Relaxed crystal structures

LiMgRhSn (F-43m), relaxed in r2SCAN:
{"group": "F-43m", "cell": {"a": 6.372}, "sites": [["Li", "4a", 0, 0, 0], ["Mg", "4c", 0.25, 0.25, 0.25], ["Rh", "4b", 0.5, 0.5, 0.5], ["Sn", "4d", 0.75, 0.75, 0.75]]}

MgRh2 (Fd-3m), relaxed in r2SCAN:
{"group": "Fd-3m", "origin": 2, "cell": {"a": 7.237}, "sites": [["Mg", "8b", 0.375, 0.375, 0.375], ["Rh", "16c", 0, 0, 0]]}

RhSn (P63/mmc), relaxed in PBEsol:
{"group": "P6_3/mmc", "cell": {"a": 3.902, "c": 5.69}, "sites": [["Rh", "2a", 0, 0, 0], ["Sn", "2c", "1/3", "2/3", 0.25]]}

Li2Rh (P6/mmm), relaxed in PBEsol:
{"group": "P6/mmm", "cell": {"a": 4.299, "c": 2.439}, "sites": [["Rh", "1a", 0, 0, 0], ["Li", "2d", "1/3", "2/3", 0.5]]}

Mg2RhSn (F-43m), relaxed in PBEsol:
{"group": "F-43m", "cell": {"a": 6.519}, "sites": [["Mg", "4a", 0, 0, 0], ["Mg", "4c", 0.25, 0.25, 0.25], ["Rh", "4b", 0.5, 0.5, 0.5], ["Sn", "4d", 0.75, 0.75, 0.75]]}

Li2RhSn (F-43m), relaxed in PBEsol:
{"group": "F-43m", "cell": {"a": 6.203}, "sites": [["Li", "4a", 0, 0, 0], ["Li", "4c", 0.25, 0.25, 0.25], ["Rh", "4b", 0.5, 0.5, 0.5], ["Sn", "4d", 0.75, 0.75, 0.75]]}

LiRh3 (Imm2), relaxed in r2SCAN:
{"group": "Imm2", "cell": {"a": 2.653, "b": 8.577, "c": 4.649}, "sites": [["Li", "2a", 0, 0, 0], ["Rh", "2b", 0, 0.5, 0.0106], ["Rh", "4d", 0, 0.2445, 0.3164]]}

Rh3Sn2 (P-6m2), relaxed in r2SCAN:
{"group": "P-6m2", "cell": {"a": 4.338, "c": 5.48}, "sites": [["Rh", "2g", 0, 0, 0.2526], ["Sn", "1c", "1/3", "2/3", 0], ["Sn", "1f", "2/3", "1/3", 0.5], ["Rh", "1e", "2/3", "1/3", 0]]}

LiSn (P4/mmm), relaxed in PBEsol:
{"group": "P4/mmm", "cell": {"a": 3.074, "c": 4.28}, "sites": [["Sn", "1a", 0, 0, 0], ["Li", "1d", 0.5, 0.5, 0.5]]}

LiSn3 (Pm-3m), relaxed in r2SCAN:
{"group": "Pm-3m", "cell": {"a": 4.616}, "sites": [["Li", "1a", 0, 0, 0], ["Sn", "3c", 0, 0.5, 0.5]]}
